Relaxed structures from a DFT study of an adlayer of tmeda on Co(0001)

They can include metastable forms and reference structures, such as a clean host or a free molecule. Learned potentials proposed many of the starting structures, and made any amorphous part.

A slab (C18Co100H48N6, net moment 165.1 μB), relaxed in rev-vdW-DF2 with the first 50 atoms held:
172
Lattice="12.3913 0 0 -6.1956 10.7311 0 0 0 27.5" pbc="T T F"
Co 0 1.431 6
Co 2.478 1.431 6
Co 4.956 1.431 6
Co 7.435 1.431 6
Co 9.913 1.431 6
Co -1.239 3.577 6
Co 1.239 3.577 6
Co 3.717 3.577 6
Co 6.196 3.577 6
Co 8.674 3.577 6
Co -2.478 5.723 6
Co 0 5.723 6
Co 2.478 5.723 6
Co 4.957 5.723 6
Co 7.435 5.723 6
Co -3.717 7.87 6
Co -1.239 7.87 6
Co 1.239 7.87 6
Co 3.717 7.87 6
Co 6.196 7.87 6
Co -4.957 10.016 6
Co -2.478 10.016 6
Co 0 10.016 6
Co 2.478 10.016 6
Co 4.957 10.016 6
Co 1.239 0.715 8.001
Co 3.717 0.715 8.001
Co 6.196 0.715 8.001
Co 8.674 0.715 8.001
Co 11.152 0.715 8.001
Co 0 2.862 8.001
Co 2.478 2.862 8.001
Co 4.957 2.862 8.001
Co 7.435 2.862 8.001
Co 9.913 2.862 8.001
Co -1.239 5.008 8.001
Co 1.239 5.008 8.001
Co 3.717 5.008 8.001
Co 6.196 5.008 8.001
Co 8.674 5.008 8.001
Co -2.478 7.154 8.001
Co 0 7.154 8.001
Co 2.478 7.154 8.001
Co 4.957 7.154 8.001
Co 7.435 7.154 8.001
Co -3.717 9.3 8.001
Co -1.239 9.3 8.001
Co 1.239 9.3 8.001
Co 3.717 9.3 8.001
Co 6.196 9.3 8.001
Co -0.002 1.433 10.019
Co 2.475 1.433 10.028
Co 4.957 1.43 10.03
Co -1.244 3.577 10.026
Co 3.715 3.579 10.035
Co 6.192 3.578 10.034
Co 8.668 3.581 10.036
Co -2.483 5.729 10.033
Co 4.952 5.725 10.035
Co 7.434 5.727 10.038
Co -1.241 7.865 10.034
Co 1.241 7.872 10.036
Co 3.713 7.867 10.03
Co 6.196 7.867 10.036
Co -0.005 10.018 10.03
Co 4.957 10.017 10.022
Co 7.452 1.422 10.073
Co 9.886 1.422 10.067
Co 1.237 3.603 10.073
Co 0.021 5.712 10.072
Co 2.454 5.711 10.076
Co -3.72 7.893 10.083
Co -4.935 10.002 10.069
Co -2.501 10.003 10.071
Co 2.474 10.043 10.07
Co 11.159 0.716 11.945
Co 1.23 0.734 11.951
Co 3.722 0.728 11.964
Co 6.174 0.712 11.965
Co -0.021 2.847 11.953
Co 2.485 2.849 11.963
Co 4.957 2.864 11.97
Co 7.419 2.878 11.969
Co 9.908 2.878 11.96
Co -1.255 5.007 11.958
Co 3.735 5.005 11.968
Co 6.192 5.014 11.982
Co 8.664 5.013 11.977
Co -2.47 7.144 11.979
Co 7.421 7.143 11.982
Co 0.002 7.162 11.971
Co 2.484 7.164 11.974
Co 4.956 7.151 11.976
Co -1.23 9.298 11.963
Co 1.229 9.292 11.968
Co 3.722 9.29 11.953
Co 6.181 9.291 11.951
Co 8.668 0.728 12.194
Co 1.24 5.002 12.207
Co -3.72 9.308 12.206
H 6.921 2.556 14.245
H 3.091 6.704 14.231
H -2.539 6.643 14.311
H 0.914 0.303 14.4
H 2.083 2.88 14.441
H -0.221 3.22 14.369
H 3.842 9.731 14.41
H 10.859 0.585 14.518
H 3.221 0.675 14.549
N 8.749 0.679 14.513
N 1.199 4.785 14.515
H 6.44 9.377 14.488
N -3.839 9.488 14.535
H 1.467 9.614 14.547
H 9.552 2.61 14.589
H -0.922 4.858 14.575
H 3.239 4.227 14.676
H -1.629 8.109 14.673
H 6.666 0.344 14.76
H 5.241 6.561 14.843
H 0.564 6.756 14.788
H -1.812 10.093 14.806
C 2.249 3.846 14.949
C -0.102 4.191 14.88
H 7.82 7.562 14.873
C -5.162 10.044 14.87
C 3.805 10.727 14.879
C -2.827 10.434 15.044
C 1.426 10.607 15.025
H 4.912 2.328 15.107
H 7.682 3.88 15.126
C -2.405 7.438 15.076
C 8.799 2.028 15.15
C 7.481 2.784 15.176
C -3.739 8.185 15.243
C 1.299 6.078 15.252
C 2.657 6.765 15.252
H 2.478 7.849 15.444
H 5.093 3.9 15.94
C 4.963 6.797 15.885
C 5.242 2.803 16.045
H 2.214 3.695 16.048
H -0.16 4.034 15.979
H 4.995 7.905 16.009
H -5.272 10.148 15.972
H 3.878 10.612 15.983
H 9.325 5.108 16.065
H 1.48 10.501 16.127
H -2.929 10.562 16.143
H 9.175 1.906 16.188
N 3.651 6.243 16.191
N 6.627 2.444 16.316
H 0.957 5.908 16.292
N -1.875 6.812 16.281
H -3.92 8.376 16.324
H 5.72 6.359 16.555
H -0.618 8.414 16.776
H 4.598 2.451 16.867
C -2.753 5.811 16.853
H 8.716 6.227 17.321
C -1.349 7.745 17.258
C 7.077 3.068 17.55
H 7.015 4.181 17.506
H -2.216 5.244 17.631
C 3.303 6.508 17.578
H -2.125 8.38 17.745
H 8.118 2.794 17.771
H 2.346 6.038 17.84
H 3.222 7.602 17.791
H -0.833 7.188 18.055
H 4.078 6.088 18.236
H 6.451 2.724 18.386

A slab (C18Co100H48N6, net moment 165.1 μB), relaxed in rev-vdW-DF2 with the first 50 atoms held:
172
Lattice="12.3913 0 0 -6.1956 10.7311 0 0 0 27.5" pbc="T T F"
Co 0 1.431 6
Co 2.478 1.431 6
Co 4.956 1.431 6
Co 7.435 1.431 6
Co 9.913 1.431 6
Co -1.239 3.577 6
Co 1.239 3.577 6
Co 3.717 3.577 6
Co 6.196 3.577 6
Co 8.674 3.577 6
Co -2.478 5.723 6
Co 0 5.723 6
Co 2.478 5.723 6
Co 4.957 5.723 6
Co 7.435 5.723 6
Co -3.717 7.87 6
Co -1.239 7.87 6
Co 1.239 7.87 6
Co 3.717 7.87 6
Co 6.196 7.87 6
Co -4.957 10.016 6
Co -2.478 10.016 6
Co 0 10.016 6
Co 2.478 10.016 6
Co 4.957 10.016 6
Co 1.239 0.715 8.001
Co 3.717 0.715 8.001
Co 6.196 0.715 8.001
Co 8.674 0.715 8.001
Co 11.152 0.715 8.001
Co 0 2.862 8.001
Co 2.478 2.862 8.001
Co 4.957 2.862 8.001
Co 7.435 2.862 8.001
Co 9.913 2.862 8.001
Co -1.239 5.008 8.001
Co 1.239 5.008 8.001
Co 3.717 5.008 8.001
Co 6.196 5.008 8.001
Co 8.674 5.008 8.001
Co -2.478 7.154 8.001
Co 0 7.154 8.001
Co 2.478 7.154 8.001
Co 4.957 7.154 8.001
Co 7.435 7.154 8.001
Co -3.717 9.3 8.001
Co -1.239 9.3 8.001
Co 1.239 9.3 8.001
Co 3.717 9.3 8.001
Co 6.196 9.3 8.001
Co -0.008 1.425 10.047
Co 2.47 1.435 10.024
Co 4.962 1.432 10.021
Co 7.438 1.43 10.031
Co 9.917 1.426 10.049
Co -1.238 3.575 10.033
Co 1.23 3.581 10.033
Co 3.714 3.581 10.03
Co 8.676 3.575 10.034
Co -2.488 5.724 10.024
Co 2.476 5.728 10.035
Co 3.712 7.868 10.037
Co 6.189 7.871 10.04
Co 0.004 10.019 10.026
Co 2.482 10.011 10.037
Co 4.959 10.019 10.05
Co 6.197 3.601 10.067
Co -0.003 5.749 10.069
Co 4.975 5.713 10.075
Co 7.413 5.715 10.072
Co -3.726 7.891 10.06
Co -1.225 7.858 10.058
Co 1.215 7.859 10.075
Co -4.94 10.003 10.073
Co -2.499 10.004 10.053
Co 3.724 0.749 11.933
Co -2.506 7.137 11.941
Co -1.21 9.326 11.933
Co 1.229 0.733 11.964
Co 6.205 0.723 11.966
Co 8.673 0.712 11.979
Co 11.152 0.709 12.019
Co 7.449 2.842 11.957
Co -0.004 2.863 11.982
Co 2.463 2.874 11.964
Co 4.943 2.856 11.954
Co 9.912 2.855 11.978
Co -1.253 4.983 11.953
Co 1.239 5.004 11.97
Co 3.691 5.011 11.967
Co 8.676 4.999 11.967
Co 2.477 7.153 11.981
Co 4.947 7.165 11.978
Co 7.417 7.157 11.974
Co 1.254 9.315 11.975
Co 3.714 9.296 11.983
Co 6.194 9.299 11.984
Co 6.186 4.99 12.189
Co -0.03 7.163 12.172
Co -3.682 9.315 12.16
H -2.446 7.07 14.135
H -1.211 9.556 14.093
H 3.649 0.801 14.274
H 4.53 3.345 14.38
H 8.133 4.238 14.357
H -1.072 5.102 14.412
N -3.281 9.544 14.408
H 1.871 0.655 14.454
N 6.103 4.737 14.538
N -0.375 7.109 14.456
H 6.153 2.618 14.551
H 0.697 5.288 14.583
H 4.247 5.729 14.615
H 8.782 0.902 14.68
C 2.838 0.241 14.776
H 5.659 6.79 14.781
C -1.738 7.571 14.833
H 0.692 8.916 14.818
C -1.925 9.081 14.804
H 3.349 9.406 14.806
C 5.503 3.438 14.893
C -0.275 5.701 14.887
H 7.817 5.871 14.933
H 1.65 7.426 14.913
H -4.351 7.784 14.879
H -5.307 9.278 14.868
C 7.496 4.826 15.049
C 5.245 5.814 15.075
H 0.088 2.087 15.167
H 9.803 2.25 15.215
C 0.676 7.873 15.159
C -4.338 8.844 15.155
H 2.073 3.173 15.369
N 10.625 0.328 15.503
C 9.485 1.228 15.465
H 4.852 9.006 15.674
C 3.986 9.685 15.662
H -1.689 9.501 15.806
H 2.931 0.37 15.873
H -1.971 7.189 15.851
H 5.337 3.357 15.986
H -0.382 5.63 15.991
H 5.156 5.743 16.174
H -4.19 8.954 16.25
C -0.11 2.035 16.253
H 0.523 7.837 16.258
H 8.943 1.247 16.444
C 11.581 0.702 16.539
H -0.777 2.895 16.505
C 1.97 3.243 16.464
H 7.59 3.212 16.476
C 7.797 4.292 16.453
H 8.905 4.392 16.594
H 3.406 9.531 16.605
H 6.163 10.654 16.585
H 1.532 4.239 16.705
H 2.974 3.202 16.915
H 7.191 6.889 16.893
N 1.165 2.139 16.962
H 11.081 0.724 17.538
N 7.074 4.899 17.566
C 7.445 6.288 17.774
H 8.537 6.41 17.975
C 0.994 2.237 18.403
H 6.928 3.09 18.623
H 6.891 6.696 18.632
H 0.407 3.14 18.698
H 0.477 1.351 18.795
C 7.272 4.122 18.781
H 1.98 2.3 18.886
H 8.341 4.085 19.094
H 6.689 4.562 19.603

A slab (C24Co100H64N8, net moment 165.1 μB), relaxed in rev-vdW-DF2 with the first 50 atoms held:
196
Lattice="12.3913 0 0 -6.1956 10.7311 0 0 0 27.5" pbc="T T F"
Co 0 1.431 6
Co 2.478 1.431 6
Co 4.956 1.431 6
Co 7.435 1.431 6
Co 9.913 1.431 6
Co -1.239 3.577 6
Co 1.239 3.577 6
Co 3.717 3.577 6
Co 6.196 3.577 6
Co 8.674 3.577 6
Co -2.478 5.723 6
Co 0 5.723 6
Co 2.478 5.723 6
Co 4.957 5.723 6
Co 7.435 5.723 6
Co -3.717 7.87 6
Co -1.239 7.87 6
Co 1.239 7.87 6
Co 3.717 7.87 6
Co 6.196 7.87 6
Co -4.957 10.016 6
Co -2.478 10.016 6
Co 0 10.016 6
Co 2.478 10.016 6
Co 4.957 10.016 6
Co 1.239 0.715 8.001
Co 3.717 0.715 8.001
Co 6.196 0.715 8.001
Co 8.674 0.715 8.001
Co 11.152 0.715 8.001
Co 0 2.862 8.001
Co 2.478 2.862 8.001
Co 4.957 2.862 8.001
Co 7.435 2.862 8.001
Co 9.913 2.862 8.001
Co -1.239 5.008 8.001
Co 1.239 5.008 8.001
Co 3.717 5.008 8.001
Co 6.196 5.008 8.001
Co 8.674 5.008 8.001
Co -2.478 7.154 8.001
Co 0 7.154 8.001
Co 2.478 7.154 8.001
Co 4.957 7.154 8.001
Co 7.435 7.154 8.001
Co -3.717 9.3 8.001
Co -1.239 9.3 8.001
Co 1.239 9.3 8.001
Co 3.717 9.3 8.001
Co 6.196 9.3 8.001
Co 2.468 1.441 10.02
Co -1.245 3.579 10.033
Co 3.716 3.576 10.027
Co 6.199 3.576 10.034
Co 8.666 3.57 10.035
Co -2.476 5.721 10.034
Co 4.957 5.726 10.023
Co -1.242 7.866 10.025
Co 1.235 7.875 10.026
Co 3.725 7.877 10.025
Co -4.96 10.02 10.023
Co -2.481 10.013 10.017
Co 2.475 10.021 10.036
Co -0.025 1.426 10.063
Co 4.97 1.424 10.061
Co 7.413 1.422 10.073
Co 9.922 1.422 10.072
Co 1.238 3.602 10.063
Co 0.021 5.711 10.07
Co 2.463 5.719 10.058
Co 7.437 5.743 10.066
Co -3.736 7.854 10.062
Co 6.217 7.861 10.062
Co -0.003 10.039 10.067
Co 4.952 10.041 10.064
Co 3.682 0.717 11.936
Co 3.741 5.009 11.947
Co 2.487 7.182 11.949
Co -3.727 9.302 11.938
Co -1.26 9.277 11.947
Co 6.193 9.31 11.949
Co 1.236 0.722 11.954
Co 8.65 0.714 11.979
Co 0.002 2.88 11.956
Co 2.483 2.853 11.963
Co 4.944 2.874 11.965
Co 7.429 2.865 11.988
Co 9.901 2.875 11.971
Co -1.24 5.012 11.972
Co 6.19 4.986 11.957
Co 8.681 4.989 11.971
Co -2.467 7.141 11.97
Co -0.008 7.173 11.959
Co 4.945 7.16 11.951
Co 1.235 9.301 11.967
Co 3.709 9.306 11.968
Co 6.15 0.715 12.165
Co 11.136 0.727 12.177
Co 1.286 5.03 12.165
Co 7.447 7.127 12.166
H 3.59 0.173 14.327
H 5.253 7.439 14.294
H -1.559 9.453 14.306
H 0.482 2.023 14.448
H 4.774 2.438 14.43
H 1.137 7.301 14.408
H 6.946 9.113 14.402
H 10.563 2.865 14.493
H 2.423 3.34 14.486
N 1.508 5.233 14.528
H 8.218 5.173 14.532
H -0.541 5.611 14.459
H 5.702 5.731 14.541
H 2.856 6.866 14.521
N 7.334 7.073 14.489
H 4.819 9.484 14.489
N 5.654 0.554 14.607
N 11.148 0.84 14.604
H -3.732 8.709 14.631
H 0.784 9.673 14.638
H 0.812 0.313 14.696
H -2.281 6.845 14.705
H 9.247 1.731 14.814
H -0.118 3.916 14.751
C 5.938 6.765 14.838
C -1.721 10.433 14.791
H 7.2 2.89 14.928
H 3.494 4.672 14.898
C 1.85 6.62 14.901
C -4.753 8.44 14.926
C 0.144 1.131 14.995
C 0.15 4.948 14.998
H 7.698 0.504 15.097
C 10.295 1.954 15.052
C 2.486 4.267 15.089
H 3.374 10.275 15.077
C 5.316 1.87 15.211
C 8.165 6.056 15.196
C 4.47 10.283 15.166
C 0.614 10.607 15.2
C -2.808 6.43 15.586
C 6.439 2.753 15.72
H -2.306 5.462 15.824
H 5.977 3.759 15.88
H 5.779 6.885 15.932
H -1.93 10.266 15.871
H 4.59 1.708 16.032
H 1.807 6.766 15.996
H -0.742 7.916 16.007
H -4.85 8.555 16.022
H 0.232 1.311 16.086
H 10.409 2.125 16.14
H 0.049 5.112 16.087
H 7.618 5.739 16.101
H 0.457 10.366 16.271
H 1.335 3.321 16.648
H 8.719 3.6 16.57
C 2.295 3.853 16.554
H 6.024 9.846 16.591
C 4.927 9.901 16.577
H 3.958 5.925 16.737
N -2.651 7.37 16.701
H 3.084 3.096 16.788
H 4.566 8.857 16.758
N 7.11 2.302 16.945
C -1.241 7.636 16.945
H 8.696 0.297 17.148
C 8.057 3.306 17.396
H -0.704 6.756 17.368
N 2.288 4.93 17.541
N 10.725 0.043 17.68
C 3.593 5.549 17.701
H -1.136 8.469 17.659
H 5.577 1.097 17.778
H 7.548 4.224 17.773
H 8.014 6.85 17.811
C -3.288 6.938 17.933
C 6.208 1.96 18.033
C 3.112 10.654 17.979
H 4.355 4.841 18.103
H 8.679 2.904 18.211
H 2.819 9.598 18.197
H 5.54 2.804 18.322
H -2.899 5.957 18.297
H 3.519 6.403 18.392
H -5.992 10.632 18.632
H 0.754 4.066 18.684
H -3.098 7.687 18.716
C 1.772 4.462 18.817
H 9.067 0.531 18.864
H 6.804 1.688 18.917
C 5.332 10.482 18.858
H 5.199 9.433 19.216
H 2.401 3.657 19.265
H 1.729 5.298 19.53
H 11.248 0.427 19.678

A slab (C24Co100H64N8, net moment 165.1 μB), relaxed in rev-vdW-DF2 with the first 50 atoms held:
196
Lattice="12.3913 0 0 -6.1956 10.7311 0 0 0 27.5" pbc="T T F"
Co 0 1.431 6
Co 2.478 1.431 6
Co 4.956 1.431 6
Co 7.435 1.431 6
Co 9.913 1.431 6
Co -1.239 3.577 6
Co 1.239 3.577 6
Co 3.717 3.577 6
Co 6.196 3.577 6
Co 8.674 3.577 6
Co -2.478 5.723 6
Co 0 5.723 6
Co 2.478 5.723 6
Co 4.957 5.723 6
Co 7.435 5.723 6
Co -3.717 7.87 6
Co -1.239 7.87 6
Co 1.239 7.87 6
Co 3.717 7.87 6
Co 6.196 7.87 6
Co -4.957 10.016 6
Co -2.478 10.016 6
Co 0 10.016 6
Co 2.478 10.016 6
Co 4.957 10.016 6
Co 1.239 0.715 8.001
Co 3.717 0.715 8.001
Co 6.196 0.715 8.001
Co 8.674 0.715 8.001
Co 11.152 0.715 8.001
Co 0 2.862 8.001
Co 2.478 2.862 8.001
Co 4.957 2.862 8.001
Co 7.435 2.862 8.001
Co 9.913 2.862 8.001
Co -1.239 5.008 8.001
Co 1.239 5.008 8.001
Co 3.717 5.008 8.001
Co 6.196 5.008 8.001
Co 8.674 5.008 8.001
Co -2.478 7.154 8.001
Co 0 7.154 8.001
Co 2.478 7.154 8.001
Co 4.957 7.154 8.001
Co 7.435 7.154 8.001
Co -3.717 9.3 8.001
Co -1.239 9.3 8.001
Co 1.239 9.3 8.001
Co 3.717 9.3 8.001
Co 6.196 9.3 8.001
Co -0.006 1.432 10.026
Co 7.423 1.434 10.027
Co 9.912 1.437 10.032
Co 1.237 3.574 10.027
Co 3.715 3.578 10.031
Co 8.673 3.578 10.034
Co 2.485 5.729 10.025
Co -3.716 7.861 10.027
Co -1.245 7.872 10.029
Co 1.238 7.87 10.024
Co 6.194 7.869 10.031
Co -4.965 10.016 10.024
Co -0.004 10.02 10.027
Co 2.493 1.418 10.066
Co 4.931 1.421 10.066
Co -1.241 3.6 10.07
Co 6.191 3.597 10.066
Co -2.46 5.715 10.064
Co -0.013 5.716 10.059
Co 4.976 5.715 10.064
Co 7.419 5.711 10.066
Co 3.718 7.894 10.065
Co -2.483 10.035 10.063
Co 2.492 10.01 10.06
Co 4.931 10.008 10.069
Co 1.205 0.712 11.954
Co 6.192 0.716 11.965
Co 8.661 0.739 11.956
Co 11.149 0.736 11.97
Co 0.009 2.846 11.965
Co 2.474 2.863 11.959
Co 4.944 2.856 11.964
Co 7.438 2.856 11.961
Co 9.915 2.863 11.977
Co 1.263 5.007 11.951
Co 3.72 5.007 11.963
Co 8.7 5.006 11.963
Co 2.474 7.148 11.954
Co -2.479 7.163 11.971
Co 0.004 7.176 11.953
Co 4.959 7.159 11.964
Co 7.436 7.16 11.962
Co -3.737 9.28 11.951
Co -1.239 9.289 11.963
Co 1.21 9.305 11.95
Co 6.186 9.299 11.961
Co 3.69 0.688 12.169
Co -1.203 5.017 12.15
Co 6.208 5.006 12.171
Co 3.679 9.325 12.165
H -4.52 10.228 14.216
H 1.247 5.74 14.3
H 9.19 0.723 14.361
H 7.843 3.436 14.395
H 3.301 7.312 14.411
H 4.295 4.669 14.472
H 8.285 5.808 14.478
N 3.46 9.41 14.518
N 3.485 0.5 14.554
H 3.639 2.594 14.602
H -1.281 3.07 14.578
H 1.092 3.986 14.563
N 6.378 4.938 14.564
H -0.662 7.176 14.63
H 1.765 8.162 14.629
H 5.429 8.677 14.581
H 5.538 0.956 14.664
H 1.98 1.965 14.68
H 6.195 2.841 14.688
N -0.711 5.079 14.682
H 6.96 6.969 14.654
H -3.174 9.192 14.682
H 1.617 10.394 14.669
H 5.287 10.44 14.75
H -1.043 9.962 14.762
C 0.733 4.969 14.903
C 2.82 8.148 14.942
C -3.663 10.152 14.917
C 3.01 1.803 15.036
C 6.913 3.627 14.959
C 7.324 5.984 14.988
H 4.83 6.249 15.031
H -2.247 6.488 15.026
C 4.832 9.479 15.042
C 2.663 10.582 14.963
C 4.829 0.23 15.092
C 5.028 5.174 15.131
H 9.879 4.158 15.216
C -1.168 6.376 15.198
C -1.437 3.929 15.261
H 7.131 3.581 16.046
H 1.007 5.122 15.969
H 2.888 8.003 16.036
H 3.042 1.869 16.144
H 7.465 5.981 16.085
H 4.853 9.371 16.145
H 4.838 0.293 16.195
H -0.946 6.481 16.277
H -5.008 9.312 16.345
C -4.27 10.154 16.322
C 8.977 0.273 16.43
H 1.337 0.345 16.463
H 0.702 9.324 16.473
H 10.012 0.596 16.623
H 8.344 1.19 16.555
H 0.044 3.178 16.642
H 4.886 3.598 16.602
C 4.756 4.69 16.558
H -2.116 8.577 16.56
C -1.022 3.46 16.659
H 3.67 4.878 16.761
H 10.806 2.518 16.868
H 5.448 7.259 16.91
H 9.273 5.066 17.131
N -3.339 10.048 17.444
N 2.454 9.995 17.434
C -2.689 8.746 17.48
C 1.039 9.668 17.46
N 5.595 5.274 17.603
H -3.422 7.911 17.586
N -1.206 4.419 17.747
C 5.293 6.678 17.829
H 0.409 10.541 17.754
C -2.614 4.666 18.02
H 4.24 6.839 18.161
H 0.859 8.855 18.18
H 9.237 3.74 18.332
H -1.99 8.701 18.329
H 5.964 7.083 18.602
H 1.729 0.593 18.675
H 5.781 3.467 18.658
H 0.556 3.849 18.737
C -4.025 10.316 18.698
C 2.915 10.407 18.749
H 4.002 10.583 18.728
C 5.488 4.513 18.837
H -2.712 5.409 18.826
C -0.518 3.969 18.946
H -4.844 9.585 18.902
H 8.617 0.612 19.103
H -0.909 2.993 19.323
H 4.453 4.515 19.254
H 2.706 9.614 19.482
H -3.311 10.268 19.533
H 6.161 4.937 19.597
H -0.635 4.713 19.747

A slab (C24Co100H64N8, net moment 165.2 μB), relaxed in rev-vdW-DF2 with the first 50 atoms held:
196
Lattice="12.3913 0 0 -6.1956 10.7311 0 0 0 27.5" pbc="T T F"
Co 0 1.431 6
Co 2.478 1.431 6
Co 4.956 1.431 6
Co 7.435 1.431 6
Co 9.913 1.431 6
Co -1.239 3.577 6
Co 1.239 3.577 6
Co 3.717 3.577 6
Co 6.196 3.577 6
Co 8.674 3.577 6
Co -2.478 5.723 6
Co 0 5.723 6
Co 2.478 5.723 6
Co 4.957 5.723 6
Co 7.435 5.723 6
Co -3.717 7.87 6
Co -1.239 7.87 6
Co 1.239 7.87 6
Co 3.717 7.87 6
Co 6.196 7.87 6
Co -4.957 10.016 6
Co -2.478 10.016 6
Co 0 10.016 6
Co 2.478 10.016 6
Co 4.957 10.016 6
Co 1.239 0.715 8.001
Co 3.717 0.715 8.001
Co 6.196 0.715 8.001
Co 8.674 0.715 8.001
Co 11.152 0.715 8.001
Co 0 2.862 8.001
Co 2.478 2.862 8.001
Co 4.957 2.862 8.001
Co 7.435 2.862 8.001
Co 9.913 2.862 8.001
Co -1.239 5.008 8.001
Co 1.239 5.008 8.001
Co 3.717 5.008 8.001
Co 6.196 5.008 8.001
Co 8.674 5.008 8.001
Co -2.478 7.154 8.001
Co 0 7.154 8.001
Co 2.478 7.154 8.001
Co 4.957 7.154 8.001
Co 7.435 7.154 8.001
Co -3.717 9.3 8.001
Co -1.239 9.3 8.001
Co 1.239 9.3 8.001
Co 3.717 9.3 8.001
Co 6.196 9.3 8.001
Co -0.01 1.428 10.035
Co 7.426 1.434 10.042
Co 9.906 1.429 10.039
Co -1.243 3.577 10.028
Co 1.234 3.572 10.022
Co 3.717 3.577 10.033
Co 8.669 3.577 10.035
Co -2.482 5.728 10.031
Co 2.481 5.725 10.027
Co -3.709 7.872 10.03
Co 3.713 7.872 10.03
Co 6.195 7.871 10.03
Co -4.958 10.014 10.032
Co -0.002 10.019 10.041
Co 2.474 10.016 10.037
Co 4.953 10.019 10.042
Co 2.494 1.418 10.065
Co 4.937 1.422 10.075
Co 6.194 3.6 10.072
Co -0.003 5.745 10.06
Co 4.976 5.714 10.069
Co 7.416 5.715 10.069
Co -1.219 7.862 10.071
Co 1.217 7.86 10.07
Co -2.476 10.036 10.072
Co 1.25 4.987 11.943
Co 1.204 0.712 11.954
Co 6.195 0.719 11.986
Co 8.669 0.716 11.986
Co 11.131 0.715 11.996
Co -0.011 2.859 11.959
Co 2.47 2.875 11.955
Co 4.959 2.872 11.971
Co 7.435 2.856 11.975
Co 9.907 2.863 11.967
Co -1.255 4.992 11.957
Co 3.714 5.011 11.966
Co 8.692 5.006 11.964
Co -2.484 7.153 11.969
Co 2.499 7.15 11.961
Co 4.952 7.178 11.963
Co 7.446 7.178 11.96
Co -3.725 9.296 11.966
Co -1.233 9.303 11.977
Co 1.238 9.311 11.97
Co 3.709 9.3 11.975
Co 6.187 9.306 11.971
Co 3.687 0.722 12.179
Co 6.213 5.043 12.18
Co 0.017 7.12 12.169
H 0.595 4.853 14.292
H -4.239 10.039 14.301
H 2.918 2.899 14.375
H 7.847 6.763 14.447
H 1.494 1.846 14.507
H 4.535 4.25 14.465
N 0.15 6.892 14.486
H 1.664 8.35 14.54
N 3.356 0.847 14.586
H 8.256 4.379 14.552
H -1.107 5.217 14.558
N 6.354 5.277 14.558
H 2.247 6.668 14.579
H 6.187 7.388 14.604
H -0.699 8.8 14.602
H 8.106 1.374 14.725
H 5.142 1.94 14.716
H -1.872 7.462 14.671
H 6.904 3.25 14.78
H 4.4 5.968 14.807
H 5.336 0.197 14.947
H -0.651 1.747 14.887
C 2.512 2.013 14.892
C -0.089 5.484 14.894
H 10.243 2.686 15.024
C 7.281 4.247 15.05
C 6.876 6.603 14.95
C 1.467 7.35 14.955
C -0.882 7.797 15.02
H -2.72 9.538 15.043
H 5.453 10.05 14.991
N 10.006 0.603 15.102
C 4.976 5.065 15.068
C -3.483 10.325 15.061
C 4.687 1.053 15.182
H 3.892 9.245 15.21
H 1.94 10.441 15.284
C 10.769 1.795 15.407
C 8.593 0.697 15.456
C 4.487 10.119 15.52
H 2.475 2.215 15.982
H 7.01 6.671 16.046
H 7.421 4.316 16.147
H 1.511 7.396 16.062
H -0.856 7.821 16.124
H -2.479 5.657 16.203
H 1.123 0.33 16.323
H 4.622 1.194 16.278
H 0.032 3.98 16.403
C 0.144 5.093 16.357
C -4.229 10.358 16.398
H 10.959 1.927 16.498
C 4.794 4.678 16.538
H 4.49 7.333 16.536
H -4.688 9.345 16.53
H 1.192 5.3 16.63
H 4.668 10.072 16.616
H 5.306 3.721 16.729
H 3.702 4.47 16.68
C 8.25 1.228 16.854
H 7.134 1.318 16.922
H 8.646 2.253 16.95
H 2.152 9.293 17.149
H -1.744 9.587 17.113
C -2.112 5.391 17.204
H -2.291 4.301 17.357
N -0.707 5.745 17.352
N 5.274 5.642 17.524
C 4.482 6.862 17.527
N 2.745 0.004 17.576
H 3.419 6.672 17.81
H -2.712 5.946 17.941
C -2.464 9.727 17.929
N 8.78 0.452 17.971
H -2.931 8.737 18.149
C 1.971 9.868 18.066
H 4.905 7.582 18.245
H 0.867 9.925 18.225
H 1.159 1.085 18.432
C 1.862 0.281 18.699
C -0.239 5.447 18.696
H 5.961 4.159 18.844
C 5.31 5.046 18.85
H 0.803 5.779 18.812
H -1.906 10.05 18.82
H -0.282 4.357 18.931
H 2.411 9.313 18.907
H -4.932 10.12 19.001
H 9.146 2.151 19.149
C 8.628 1.183 19.218
H 4.3 4.73 19.204
H -0.859 5.979 19.433
H 7.558 1.38 19.47
H 2.453 0.607 19.567
H 5.713 5.77 19.573
H 9.07 0.61 20.047
